Relaxed surfaces of Cu3In3Ga2P2S6 (P-42c)

Miller indices refer to the conventional cell with roughly a = 11.0 Å, c = 11.0 Å. A slab's termination, or an adsorbate's site, needn't be the most stable one. Unless it was free, the lattice is the bulk crystal's, which may come from another functional.

A (101) slab (24 Cu, 16 Ga, 24 In, 16 P and 48 S atoms), relaxed in r2SCAN+rVV10 with the first 64 atoms held:
128
Lattice="10.9836 0 0 0 15.5467 0 0 0 28.217" pbc="T T F"
P 9.549 11.708 11.075
In 2.703 1.83 11.199
In 8.137 2.036 11.203
P 4.22 3.82 11.19
S 9.791 3.887 11.208
In 2.705 5.84 11.18
In 8.279 5.84 11.18
S 9.791 7.793 11.153
P 4.22 7.861 11.171
In 8.137 9.644 11.158
In 2.703 9.851 11.162
S 4.227 11.807 11.191
Ga 2.813 13.613 11.18
Ga 8.171 13.613 11.18
S 4.227 15.42 11.17
P 9.549 15.519 11.286
S 6.757 13.606 12.987
Cu 5.492 0.013 13.124
S 1.193 5.816 13.134
Cu 0 7.787 13.124
Cu 5.492 11.67 13.127
P 1.434 13.722 13.086
Ga 0 0.051 13.161
Cu 0 3.844 13.18
Ga 5.492 3.853 13.171
P 6.763 5.834 13.201
Ga 5.492 7.824 13.161
S 6.766 9.736 13.235
In 0 11.645 13.153
S 1.299 1.946 13.252
S 6.775 1.954 13.274
S 1.399 9.612 13.26
S 9.584 7.926 14.948
In 8.281 13.639 14.943
In 2.846 5.824 14.984
S 9.685 0.145 15.056
S 4.208 0.167 15.064
Cu 2.741 1.96 15.067
Cu 8.242 1.96 15.067
S 4.208 3.754 15.07
S 9.685 3.775 15.079
S 4.218 7.901 15.073
Cu 2.826 9.734 15.067
Cu 8.158 9.734 15.067
S 4.218 11.566 15.061
In 8.281 5.829 15.191
S 9.584 11.541 15.186
In 2.846 13.643 15.15
S 1.299 1.975 16.882
S 6.775 1.967 16.861
S 6.766 9.731 16.9
S 1.399 9.855 16.874
P 6.763 13.633 16.933
Cu 0 0.077 16.954
Ga 5.492 0.067 16.963
Ga 0 3.87 16.973
Cu 5.492 3.907 17.01
P 1.434 5.745 17.048
In 0 7.822 16.982
Cu 5.492 7.797 17.007
Ga 5.492 11.643 16.973
Cu 0 11.68 17.01
S 1.193 13.651 17.001
S 6.757 5.861 17.147
S 9.823 7.929 7.001
S 4.395 0.141 7.056
S 9.536 0.137 7.14
S 9.82 3.707 7.064
S 4.421 11.485 7.067
S 4.214 3.739 7.313
S 4.156 7.955 7.333
S 9.701 11.505 7.298
In 8.814 5.826 7.519
In 3.416 13.579 7.601
In 8.511 13.575 7.742
Cu 8.569 2.073 7.834
In 3.06 5.83 7.751
Cu 3.186 1.778 7.867
Cu 8.626 9.563 7.853
Cu 3.118 9.917 7.896
Cu 5.329 0.024 9.129
S 6.762 1.926 9.134
S 1.364 2.093 9.116
Cu 10.801 3.898 9.105
P 6.824 5.836 9.099
Cu 10.785 7.847 9.054
S 1.266 9.71 9.126
S 6.767 9.734 9.09
Cu 5.339 11.644 9.146
In 0.01 0.037 9.173
Ga 5.53 3.861 9.198
S 1.119 5.868 9.225
Ga 5.522 7.809 9.178
Ga 0.027 11.64 9.19
P 1.473 13.513 9.227
S 6.7 13.621 9.376
P 9.534 3.974 18.845
S 9.738 0.016 18.898
P 4.157 0.053 18.901
S 4.175 4.039 18.91
S 4.18 7.655 18.883
P 4.166 11.669 18.92
S 9.705 11.678 18.927
In 8.14 1.904 18.951
In 2.681 2.07 18.976
Ga 8.087 5.834 19.044
Ga 2.763 5.853 19.03
In 2.715 9.637 18.984
In 8.112 9.788 19.018
P 9.524 7.721 19.066
In 2.552 13.63 19.093
In 8.197 13.632 19.062
Cu 5.88 3.903 20.359
Cu 5.874 7.763 20.368
Cu 0.366 11.693 20.435
Cu 0.38 15.507 20.438
Ga 0.342 7.737 20.513
Ga 5.785 15.492 20.53
In 0.311 4.036 20.612
Ga 5.783 11.77 20.555
S 6.89 5.829 20.912
S 6.739 1.927 21.023
S 1.258 9.722 21.011
S 1.352 1.874 21.078
S 6.677 9.766 21.066
S 1.27 13.593 21.137
P 1.701 6.011 21.169
P 6.907 13.635 21.308
